Relaxed crystal structures

GdAgTi2O6 (Pmc21), relaxed in r2SCAN:
{"group": "Pmc2_1", "cell": {"a": 7.742, "b": 5.366, "c": 5.472}, "sites": [["Gd", "2a", 0, 0.7418, 0.05], ["Ag", "2b", 0.5, 0.7488, 0.9876], ["Ti", "4c", 0.2596, 0.7571, 0.5176], ["O", "2a", 0, 0.8314, 0.472], ["O", "2b", 0.5, 0.6874, 0.5144], ["O", "4c", 0.1931, 0.4622, 0.2731], ["O", "4c", 0.2681, 0.0516, 0.6915]]}

TlGdTi2O6 (Pmc21), relaxed in r2SCAN:
{"group": "Pmc2_1", "cell": {"a": 7.771, "b": 5.55, "c": 5.614}, "sites": [["Gd", "2a", 0, 0.7531, 0.04], ["Tl", "2b", 0.5, 0.748, 0.005], ["Ti", "4c", 0.2503, 0.756, 0.5181], ["O", "2a", 0, 0.8118, 0.4616], ["O", "2b", 0.5, 0.7374, 0.4895], ["O", "4c", 0.1949, 0.4778, 0.2498], ["O", "4c", 0.2414, 0.0212, 0.7116]]}

GdMnFeO5 (Pbam), relaxed in r2SCAN:
{"group": "Pbam", "cell": {"a": 7.364, "b": 8.575, "c": 5.685}, "sites": [["Gd", "4g", 0.1354, 0.1695, 0], ["Mn", "4f", 0, 0.5, 0.2517], ["Fe", "4h", 0.3885, 0.3551, 0.5], ["O", "4e", 0, 0, 0.2681], ["O", "4g", 0.1584, 0.4447, 0], ["O", "4h", 0.1515, 0.4346, 0.5], ["O", "8i", 0.3993, 0.2022, 0.2451]]}

PbGdFeTiO6 (Pc), relaxed in r2SCAN:
{"group": "Pn", "cell": {"a": 7.757, "b": 5.59, "c": 5.484, "beta": 90}, "sites": [["Gd", "2a", 0, 0.8093, 0.99], ["Pb", "2a", 0, 0.2664, 0.5066], ["Ti", "2a", 0.2514, 0.262, 0.0024], ["Fe", "2a", 0.7493, 0.2594, 0.001], ["O", "2a", 0.0049, 0.2253, 0.0613], ["O", "2a", 0.9978, 0.7381, 0.4069], ["O", "2a", 0.2185, 0.0253, 0.739], ["O", "2a", 0.7867, 0.0193, 0.732], ["O", "2a", 0.2033, 0.5445, 0.8111], ["O", "2a", 0.7996, 0.5522, 0.8]]}

NaGdMnTiO6 (Pc), relaxed in r2SCAN:
{"group": "Pn", "cell": {"a": 7.498, "b": 5.366, "c": 5.275, "beta": 89.92}, "sites": [["Gd", "2a", 0, 0.8019, 0.99], ["Na", "2a", 0.0011, 0.281, 0.5061], ["Ti", "2a", 0.2494, 0.2644, -0.0009], ["Mn", "2a", 0.7505, 0.2519, -0.0014], ["O", "2a", 0.9961, 0.2352, 0.0687], ["O", "2a", 0.0037, 0.735, 0.4219], ["O", "2a", 0.2143, 0.0299, 0.7126], ["O", "2a", 0.7859, 0.039, 0.7208], ["O", "2a", 0.209, 0.546, 0.7902], ["O", "2a", 0.7906, 0.5397, 0.7989]]}

GdAuTi2O6 (Pmc21), relaxed in r2SCAN:
{"group": "Pmc2_1", "cell": {"a": 7.759, "b": 5.368, "c": 5.525}, "sites": [["Gd", "2a", 0, 0.742, 0.05], ["Au", "2b", 0.5, 0.7374, 1.0113], ["Ti", "4c", 0.2586, 0.7553, 0.5199], ["O", "2a", 0, 0.8329, 0.4679], ["O", "2b", 0.5, 0.6841, 0.5126], ["O", "4c", 0.1888, 0.4619, 0.2695], ["O", "4c", 0.2669, 0.0511, 0.6879]]}

GdBiFe2O6 (R3), relaxed in r2SCAN:
{"group": "R3", "cell": {"a": 5.52, "c": 13.668}, "sites": [["Bi", "3a", 0, 0, 0], ["Gd", "3a", 0, 0, 0.495], ["Fe", "3a", 0, 0, 0.2276], ["Fe", "3a", 0, 0, 0.7239], ["O", "9b", 0.4317, 0.0128, 0.961], ["O", "9b", 0.9823, 0.5815, 0.4581]]}

GdBiFe2O6 (Pmn21), relaxed in HSE06:
{"group": "Pmn2_1", "cell": {"a": 7.716, "b": 5.642, "c": 5.377}, "sites": [["Gd", "2a", 0, 0.8151, 0.986], ["Bi", "2a", 0, 0.2962, 0.5106], ["Fe", "4b", 0.2523, 0.2568, 0.0029], ["O", "2a", 0, 0.2137, 0.1029], ["O", "2a", 0, 0.7256, 0.4018], ["O", "4b", 0.1982, 0.0461, 0.707], ["O", "4b", 0.2021, 0.558, 0.8168]]}
